Relaxed structures from a DFT study of SiHI2 adsorbed on Si-terminated tetragonal MoSi2(112)

They can include metastable forms and reference structures, such as a clean host or a free molecule. Learned potentials proposed many of the starting structures, and made any amorphous part.

A slab (HI2Mo24Si61), relaxed in rev-vdW-DF2 with the first 48 atoms held:
88
Lattice="12.8556 0 0 -3.222 9.6417 0 0 0 25" pbc="T T F"
Si 3.178 3.18 6
Si 9.606 3.18 6
Si -0.039 6.394 6
Si 6.389 6.394 6
Si 3.172 9.608 6
Si 9.6 9.608 6
Si 5.609 2.397 6.673
Si 12.036 2.397 6.673
Si 2.392 5.611 6.673
Si 8.82 5.611 6.673
Si -0.825 8.825 6.673
Si 5.603 8.825 6.673
Mo 1.581 1.583 7.321
Mo 8.009 1.583 7.321
Mo 4.793 4.797 7.321
Mo 11.22 4.797 7.321
Mo 1.576 8.011 7.321
Mo 8.004 8.011 7.321
Si 3.982 0.769 7.968
Si 10.41 0.769 7.968
Si 0.765 3.983 7.968
Si 7.193 3.983 7.968
Si 3.977 7.197 7.968
Si 10.404 7.197 7.968
Si 3.196 3.199 8.641
Si 9.624 3.199 8.641
Si -0.02 6.413 8.641
Si 6.407 6.413 8.641
Si 3.191 9.627 8.641
Si 9.619 9.627 8.641
Mo 5.597 2.385 9.289
Mo 12.024 2.385 9.289
Mo 2.38 5.599 9.289
Mo 8.808 5.599 9.289
Mo -0.836 8.813 9.289
Mo 5.591 8.813 9.289
Si 1.57 1.571 9.937
Si 7.997 1.571 9.937
Si 4.781 4.785 9.937
Si 11.209 4.785 9.937
Si 1.564 7.999 9.937
Si 7.992 7.999 9.937
Si 4 0.787 10.609
Si 10.428 0.787 10.609
Si 0.784 4.001 10.609
Si 7.212 4.001 10.609
Si 3.995 7.215 10.609
Si 10.423 7.215 10.609
Mo 3.185 3.196 11.262
Mo 9.617 3.19 11.262
Mo -0.027 6.406 11.265
Mo 6.399 6.403 11.263
Mo 3.194 9.614 11.257
Mo 9.611 9.616 11.264
Si 5.613 2.402 11.844
Si 12.036 2.404 11.845
Si 2.388 5.619 11.846
Si 8.815 5.617 11.848
Si 5.6 8.831 11.848
Si -0.821 8.828 11.852
Si 1.598 1.564 12.739
Si 8.017 1.569 12.73
Si 4.8 4.78 12.725
Si 11.231 4.782 12.727
Si 1.578 8.01 12.748
Si 8.011 7.998 12.734
Mo 4.024 0.8 13.133
Mo 10.453 0.806 13.171
Mo 0.806 4.024 13.173
Mo 7.232 4.019 13.175
Mo -2.417 7.229 13.165
Mo 4.013 7.23 13.167
Si 3.214 3.122 13.875
Si 9.645 3.144 13.86
Si -0.018 6.377 13.858
Si 6.426 6.362 13.862
Si 3.198 9.572 13.871
Si 9.658 9.564 13.861
Si -0.589 2.288 14.313
Si 5.772 2.304 14.306
Si 2.61 5.499 14.314
Si 9.047 5.51 14.316
Si 5.801 8.734 14.319
Si -0.61 8.727 14.416
Si -0.552 8.893 16.755
I 1.847 1.51 17.387
I 1.821 8.618 17.438
H -1.337 7.913 17.568

A slab (HI2Mo24Si61), relaxed in rev-vdW-DF2 with the first 48 atoms held:
88
Lattice="12.8556 0 0 -3.222 9.6417 0 0 0 25" pbc="T T F"
Si 3.178 3.18 6
Si 9.606 3.18 6
Si -0.039 6.394 6
Si 6.389 6.394 6
Si 3.172 9.608 6
Si 9.6 9.608 6
Si 5.609 2.397 6.673
Si 12.036 2.397 6.673
Si 2.392 5.611 6.673
Si 8.82 5.611 6.673
Si -0.825 8.825 6.673
Si 5.603 8.825 6.673
Mo 1.581 1.583 7.321
Mo 8.009 1.583 7.321
Mo 4.793 4.797 7.321
Mo 11.22 4.797 7.321
Mo 1.576 8.011 7.321
Mo 8.004 8.011 7.321
Si 3.982 0.769 7.968
Si 10.41 0.769 7.968
Si 0.765 3.983 7.968
Si 7.193 3.983 7.968
Si 3.977 7.197 7.968
Si 10.404 7.197 7.968
Si 3.196 3.199 8.641
Si 9.624 3.199 8.641
Si -0.02 6.413 8.641
Si 6.407 6.413 8.641
Si 3.191 9.627 8.641
Si 9.619 9.627 8.641
Mo 5.597 2.385 9.289
Mo 12.024 2.385 9.289
Mo 2.38 5.599 9.289
Mo 8.808 5.599 9.289
Mo -0.836 8.813 9.289
Mo 5.591 8.813 9.289
Si 1.57 1.571 9.937
Si 7.997 1.571 9.937
Si 4.781 4.785 9.937
Si 11.209 4.785 9.937
Si 1.564 7.999 9.937
Si 7.992 7.999 9.937
Si 4 0.787 10.609
Si 10.428 0.787 10.609
Si 0.784 4.001 10.609
Si 7.212 4.001 10.609
Si 3.995 7.215 10.609
Si 10.423 7.215 10.609
Mo 9.605 9.626 11.245
Mo 3.189 3.193 11.287
Mo 9.617 3.193 11.274
Mo -0.02 6.386 11.313
Mo 6.397 6.396 11.258
Mo 3.182 9.615 11.267
Si 5.604 8.836 11.844
Si 5.609 2.391 11.861
Si 12.018 2.407 11.852
Si 2.371 5.638 11.864
Si 8.819 5.61 11.857
Si -0.805 8.818 11.856
Si 4.856 4.781 12.641
Si 1.559 1.575 12.676
Si 8.025 1.572 12.728
Si 11.227 4.809 12.73
Si 7.987 7.987 12.706
Si 1.61 8.005 12.767
Mo 4.023 0.804 13.169
Mo 10.448 0.803 13.168
Mo 0.81 3.977 13.23
Mo 7.24 4.023 13.18
Mo 4.049 7.238 13.159
Mo 10.419 7.258 13.153
Si 9.573 9.588 13.808
Si 3.184 3.058 13.893
Si 9.679 3.179 13.873
Si 6.435 6.371 13.862
Si -0.088 6.625 13.89
Si 3.226 9.562 13.87
Si 5.876 2.257 14.344
Si 2.926 5.351 14.316
Si 5.812 8.745 14.319
Si 8.956 5.595 14.358
Si -0.934 9.075 14.363
Si -0.625 2.257 14.46
Si 0.247 4.902 15.431
H -0.922 4.909 16.363
I -0.526 1.806 16.973
I 2.159 5.458 17.083

A slab (HI2Mo24Si61), relaxed in rev-vdW-DF2 with the first 48 atoms held:
88
Lattice="12.8556 0 0 -3.222 9.6417 0 0 0 25" pbc="T T F"
Si 3.178 3.18 6
Si 9.606 3.18 6
Si -0.039 6.394 6
Si 6.389 6.394 6
Si 3.172 9.608 6
Si 9.6 9.608 6
Si 5.609 2.397 6.673
Si 12.036 2.397 6.673
Si 2.392 5.611 6.673
Si 8.82 5.611 6.673
Si -0.825 8.825 6.673
Si 5.603 8.825 6.673
Mo 1.581 1.583 7.321
Mo 8.009 1.583 7.321
Mo 4.793 4.797 7.321
Mo 11.22 4.797 7.321
Mo 1.576 8.011 7.321
Mo 8.004 8.011 7.321
Si 3.982 0.769 7.968
Si 10.41 0.769 7.968
Si 0.765 3.983 7.968
Si 7.193 3.983 7.968
Si 3.977 7.197 7.968
Si 10.404 7.197 7.968
Si 3.196 3.199 8.641
Si 9.624 3.199 8.641
Si -0.02 6.413 8.641
Si 6.407 6.413 8.641
Si 3.191 9.627 8.641
Si 9.619 9.627 8.641
Mo 5.597 2.385 9.289
Mo 12.024 2.385 9.289
Mo 2.38 5.599 9.289
Mo 8.808 5.599 9.289
Mo -0.836 8.813 9.289
Mo 5.591 8.813 9.289
Si 1.57 1.571 9.937
Si 7.997 1.571 9.937
Si 4.781 4.785 9.937
Si 11.209 4.785 9.937
Si 1.564 7.999 9.937
Si 7.992 7.999 9.937
Si 4 0.787 10.609
Si 10.428 0.787 10.609
Si 0.784 4.001 10.609
Si 7.212 4.001 10.609
Si 3.995 7.215 10.609
Si 10.423 7.215 10.609
Mo 3.178 3.194 11.298
Mo 9.615 3.186 11.269
Mo -0.019 6.384 11.281
Mo 6.395 6.399 11.26
Mo 3.183 9.613 11.268
Mo 9.609 9.624 11.252
Si 12.019 2.413 11.837
Si 8.82 5.613 11.844
Si 5.606 8.838 11.846
Si 5.606 2.393 11.863
Si 2.38 5.633 11.864
Si -0.809 8.817 11.86
Si 4.85 4.784 12.65
Si 1.584 1.556 12.705
Si 8.026 1.563 12.724
Si 11.218 4.776 12.741
Si 1.606 8.003 12.743
Si 8.001 7.977 12.707
Mo -2.409 7.233 13.149
Mo 4.021 0.802 13.177
Mo 10.454 0.801 13.172
Mo 7.237 4.022 13.175
Mo 4.05 7.252 13.163
Mo 0.784 4.027 13.254
Si -0.014 6.443 13.846
Si 9.627 9.515 13.815
Si 3.192 3.073 13.907
Si 9.66 3.132 13.882
Si 6.447 6.353 13.867
Si 3.222 9.555 13.875
Si 5.911 2.244 14.339
Si 2.917 5.399 14.315
Si 9.076 5.488 14.324
Si 5.875 8.702 14.318
Si -0.495 2.128 14.36
Si -0.678 8.789 14.374
Si 0.603 4.461 15.687
H 1.833 4.843 16.493
I 0.052 1.943 16.954
I -1.157 5.644 17.072

A slab (HI2Mo24Si61), relaxed in rev-vdW-DF2 with the first 48 atoms held:
88
Lattice="12.8556 0 0 -3.222 9.6417 0 0 0 25" pbc="T T F"
Si 3.178 3.18 6
Si 9.606 3.18 6
Si -0.039 6.394 6
Si 6.389 6.394 6
Si 3.172 9.608 6
Si 9.6 9.608 6
Si 5.609 2.397 6.673
Si 12.036 2.397 6.673
Si 2.392 5.611 6.673
Si 8.82 5.611 6.673
Si -0.825 8.825 6.673
Si 5.603 8.825 6.673
Mo 1.581 1.583 7.321
Mo 8.009 1.583 7.321
Mo 4.793 4.797 7.321
Mo 11.22 4.797 7.321
Mo 1.576 8.011 7.321
Mo 8.004 8.011 7.321
Si 3.982 0.769 7.968
Si 10.41 0.769 7.968
Si 0.765 3.983 7.968
Si 7.193 3.983 7.968
Si 3.977 7.197 7.968
Si 10.404 7.197 7.968
Si 3.196 3.199 8.641
Si 9.624 3.199 8.641
Si -0.02 6.413 8.641
Si 6.407 6.413 8.641
Si 3.191 9.627 8.641
Si 9.619 9.627 8.641
Mo 5.597 2.385 9.289
Mo 12.024 2.385 9.289
Mo 2.38 5.599 9.289
Mo 8.808 5.599 9.289
Mo -0.836 8.813 9.289
Mo 5.591 8.813 9.289
Si 1.57 1.571 9.937
Si 7.997 1.571 9.937
Si 4.781 4.785 9.937
Si 11.209 4.785 9.937
Si 1.564 7.999 9.937
Si 7.992 7.999 9.937
Si 4 0.787 10.609
Si 10.428 0.787 10.609
Si 0.784 4.001 10.609
Si 7.212 4.001 10.609
Si 3.995 7.215 10.609
Si 10.423 7.215 10.609
Mo 3.192 3.191 11.263
Mo 9.614 3.189 11.264
Mo -0.028 6.403 11.259
Mo 6.407 6.401 11.257
Mo 3.181 9.621 11.261
Mo 9.613 9.617 11.263
Si 5.606 2.403 11.846
Si 12.032 2.404 11.846
Si 8.815 5.62 11.847
Si -0.825 8.831 11.845
Si 5.607 8.831 11.844
Si 2.395 5.614 11.857
Si 1.596 1.568 12.724
Si 8.016 1.566 12.728
Si 4.795 4.795 12.736
Si 11.232 4.783 12.724
Si 1.592 7.989 12.737
Si 8.013 7.997 12.735
Mo 4.026 0.809 13.172
Mo 10.452 0.807 13.175
Mo 0.802 4.018 13.156
Mo 7.229 4.018 13.171
Mo -2.405 7.234 13.169
Mo 4.017 7.227 13.15
Si 9.645 3.139 13.864
Si 3.191 3.152 13.864
Si 0.015 6.34 13.865
Si 6.424 6.359 13.86
Si 3.212 9.56 13.866
Si 9.644 9.567 13.864
Si -0.565 2.285 14.312
Si 5.814 2.296 14.315
Si 9.055 5.498 14.314
Si -0.576 8.7 14.309
Si 5.777 8.731 14.306
Si 2.613 5.49 14.426
Si 2.473 5.381 16.776
I 2.398 2.997 17.485
H 3.609 5.989 17.535
I 0.438 6.592 17.548
